Relaxed structures: Fm-3m NaI(100) on Ia-3 In2O3(100)

5 cells of NaI(100) on 1 of In2O3(100), with [031] along [001]; the film is strained by +0.6% and +0.6% in the plane and +0.0% along its normal. The learned potential PET-MAD placed the film on the substrate, for up to three pairs of terminations. DFT then relaxed up to 6 Å on each side of the interface, with the rest of the substrate held and the rest of the film rigid, and the same atoms of each slab alone.

The interface (30 I, 64 In, 30 Na and 96 O atoms), relaxed in r2SCAN+rVV10:
220
Lattice="10.1503 0 0 0 10.1503 0 0 0 53.76" pbc="T T F"
O 6.409 3.886 6.84
O 8.836 6.259 6.84
In 5.575 2.577 8.048
In 9.663 7.572 8.049
In 7.619 5.078 8.072
In 2.544 0 8.601
O 3.721 1.761 8.742
O 1.368 8.387 8.74
O 6.556 1.081 9.107
O 8.963 3.626 9.083
O 6.267 6.527 9.08
O 8.681 9.07 9.103
O 1.162 1.143 9.587
O 3.92 9.009 9.593
O 6.185 3.774 9.69
O 9.039 6.376 9.687
In 7.704 2.471 10.352
In 7.526 7.684 10.35
In 5.189 0.315 10.454
In 2.545 2.448 10.504
In 9.93 4.764 10.535
In 5.3 5.39 10.532
In 2.536 7.704 10.505
In 10.041 9.839 10.454
O 3.901 3.886 11.368
O 1.177 6.267 11.37
O 9.044 1.218 11.454
O 6.186 8.935 11.454
O 1.169 3.529 11.707
O 3.909 6.622 11.707
O 3.561 1.08 11.759
O 1.516 9.072 11.759
O 6.309 1.545 11.911
O 8.54 3.906 11.886
O 6.691 6.246 11.885
O 8.921 8.608 11.911
In 2.538 5.075 12.616
In 7.613 0.001 12.67
In 4.769 2.532 12.973
In 9.796 2.534 12.99
In 0.306 7.62 12.974
In 5.43 7.617 12.989
In 2.538 0 13.333
In 7.613 5.076 13.363
O 1.201 1.568 14.091
O 6.276 3.507 14.091
O 8.949 6.643 14.091
O 3.874 8.582 14.091
O 8.582 1.111 14.182
O 3.507 3.964 14.182
O 1.568 6.186 14.182
O 6.643 9.04 14.182
O 3.964 1.201 14.549
O 9.04 3.874 14.549
O 6.186 6.276 14.549
O 1.111 8.949 14.549
In 0 0.34 15.518
In 2.538 2.538 15.518
In 7.613 2.538 15.518
In 5.075 4.735 15.518
In 0 5.415 15.518
In 2.538 7.613 15.518
In 7.613 7.613 15.518
In 5.075 9.81 15.518
O 6.186 1.201 16.488
O 1.111 3.874 16.488
O 3.964 6.276 16.488
O 9.04 8.949 16.488
O 1.568 1.111 16.855
O 8.949 1.568 16.945
O 3.874 3.507 16.945
O 6.643 3.964 16.855
O 8.582 6.186 16.855
O 1.201 6.643 16.945
O 6.276 8.582 16.945
O 3.507 9.04 16.855
In 7.613 0 17.716
In 2.538 5.075 17.716
In 0.34 2.538 18.056
In 5.415 2.538 18.056
In 4.735 7.613 18.056
In 9.81 7.613 18.056
In 2.538 0 18.396
In 7.613 5.075 18.396
O 3.874 1.568 19.167
O 8.949 3.507 19.167
O 6.276 6.643 19.167
O 1.201 8.582 19.167
O 6.643 1.111 19.257
O 1.568 3.964 19.257
O 3.507 6.186 19.257
O 8.582 9.04 19.257
O 1.111 1.201 19.624
O 6.186 3.874 19.624
O 9.04 6.276 19.624
O 3.964 8.949 19.624
In 5.075 0.34 20.593
In 2.538 2.538 20.593
In 7.613 2.538 20.593
In 0 4.735 20.593
In 5.075 5.415 20.593
In 2.538 7.613 20.593
In 7.613 7.613 20.593
In 0 9.81 20.593
O 9.04 1.201 21.563
O 3.964 3.874 21.563
O 1.111 6.276 21.563
O 6.186 8.949 21.563
O 3.507 1.111 21.93
O 8.582 3.964 21.93
O 6.643 6.186 21.93
O 1.568 9.04 21.93
O 6.276 1.568 22.02
O 1.201 3.507 22.02
O 3.874 6.643 22.02
O 8.949 8.582 22.02
In 7.617 0.006 22.764
In 2.536 5.077 22.752
In 4.717 2.515 23.126
In 0.358 7.635 23.126
In 5.38 7.62 23.148
In 9.846 2.533 23.154
In 2.53 0.005 23.471
In 7.614 5.076 23.497
O 3.462 3.899 24.221
O 1.605 6.254 24.227
O 3.838 8.598 24.248
O 8.643 1.081 24.315
O 1.227 1.556 24.258
O 6.598 9.075 24.282
O 6.246 3.507 24.371
O 8.994 6.644 24.39
O 3.982 1.18 24.679
O 8.967 3.898 24.743
O 6.262 6.259 24.732
O 1.066 8.979 24.691
In 4.883 4.761 25.539
In 7.587 2.396 25.58
In 0.21 5.388 25.574
In 7.669 7.784 25.553
In 0.067 0.37 25.748
In 5.008 9.793 25.701
In 2.637 2.462 25.754
In 2.416 7.707 25.757
O 1.133 3.778 26.404
O 3.906 6.353 26.364
O 6.266 1.098 26.554
O 8.941 9.09 26.631
O 3.941 3.594 26.991
O 1.168 6.552 27.025
O 1.511 1.128 27.112
O 6.34 8.397 27.058
O 3.566 9.045 27.103
O 8.834 1.775 27.21
In 7.571 0.024 27.749
In 2.596 5.079 27.899
In 4.715 7.499 27.967
In 0.392 2.659 28.076
Na 2.621 0.093 28.797
O 4.038 6.048 29.116
O 1.276 4.085 29.152
I 6.247 9.549 30.175
I 9.817 1.212 30.624
I 7.896 5.413 30.742
Na 6.887 2.515 31.042
I 3.874 2.779 31.045
I 1.96 7.767 31.044
Na 9.155 8.236 30.989
Na 0.947 4.735 31.144
Na 4.687 5.736 31.129
Na 10.089 1.292 34.113
I 7.028 2.273 34.145
Na 3.893 3.212 34.124
Na 7.949 5.367 34.08
Na 1.861 7.478 34.147
I 8.871 8.448 34.103
I 0.84 4.379 34.184
I 4.92 6.351 34.156
Na 5.836 9.438 34.246
I 2.883 0.262 34.281
Na 2.881 0.281 37.363
I 9.986 1.296 37.363
Na 6.941 2.311 37.363
I 3.896 3.326 37.363
Na 0.851 4.341 37.363
I 7.956 5.356 37.363
Na 4.911 6.371 37.363
I 1.866 7.386 37.363
Na 8.971 8.401 37.363
I 5.926 9.416 37.363
I 2.881 0.281 40.553
Na 9.986 1.296 40.553
I 6.941 2.311 40.553
Na 3.896 3.326 40.553
I 0.851 4.341 40.553
Na 7.956 5.356 40.553
I 4.911 6.371 40.553
Na 1.866 7.386 40.553
I 8.971 8.401 40.553
Na 5.926 9.416 40.553
I 9.992 1.294 43.705
I 3.901 3.325 43.705
I 7.961 5.355 43.705
I 1.871 7.385 43.705
I 5.931 9.415 43.705
Na 2.897 0.285 43.769
Na 6.957 2.315 43.769
Na 0.867 4.345 43.769
Na 4.927 6.375 43.769
Na 8.988 8.405 43.769
Na 9.998 1.296 46.801
Na 3.908 3.326 46.801
Na 7.968 5.356 46.801
Na 1.878 7.386 46.801
Na 5.938 9.416 46.801
I 2.892 0.278 46.974
I 6.952 2.308 46.974
I 0.862 4.338 46.974
I 4.922 6.368 46.974
I 8.982 8.398 46.974

The strained slab of Fm-3m NaI(100) alone (30 I and 30 Na atoms), relaxed in r2SCAN+rVV10:
60
Lattice="10.1503 0 0 0 10.1503 0 0 0 30.24" pbc="T T F"
I 9.991 1.311 7.113
I 3.9 3.342 7.113
I 7.959 5.372 7.108
I 1.872 7.407 7.11
I 5.934 9.43 7.106
Na 2.886 0.299 7.293
Na 6.944 2.327 7.275
Na 0.859 4.358 7.278
Na 4.919 6.391 7.278
Na 8.989 8.423 7.279
Na 9.986 1.317 10.304
Na 3.9 3.338 10.304
Na 7.958 5.376 10.302
Na 1.872 7.405 10.307
Na 5.937 9.436 10.301
I 2.881 0.308 10.378
I 6.941 2.331 10.371
I 0.85 4.362 10.37
I 4.91 6.391 10.371
I 8.974 8.421 10.371
Na 2.876 0.304 13.523
I 9.981 1.319 13.523
Na 6.936 2.334 13.523
I 3.891 3.349 13.523
Na 0.846 4.364 13.523
I 7.951 5.379 13.523
Na 4.906 6.394 13.523
I 1.861 7.409 13.523
Na 8.966 8.424 13.523
I 5.921 9.44 13.523
I 2.876 0.304 16.714
Na 9.981 1.319 16.714
I 6.936 2.334 16.714
Na 3.891 3.349 16.714
I 0.846 4.364 16.714
Na 7.951 5.379 16.714
I 4.906 6.394 16.714
Na 1.861 7.409 16.714
I 8.966 8.424 16.714
Na 5.921 9.44 16.714
Na 2.893 0.309 19.929
I 9.987 1.318 19.866
Na 6.953 2.339 19.929
I 3.897 3.348 19.866
Na 0.862 4.369 19.929
I 7.957 5.378 19.866
Na 4.923 6.399 19.929
I 1.867 7.408 19.866
Na 8.983 8.429 19.929
I 5.927 9.438 19.866
Na 9.993 1.319 22.961
Na 3.903 3.349 22.961
Na 7.963 5.379 22.961
Na 1.873 7.409 22.961
Na 5.933 9.44 22.961
I 2.887 0.301 23.134
I 6.947 2.331 23.134
I 0.857 4.361 23.134
I 4.917 6.391 23.134
I 8.977 8.421 23.134
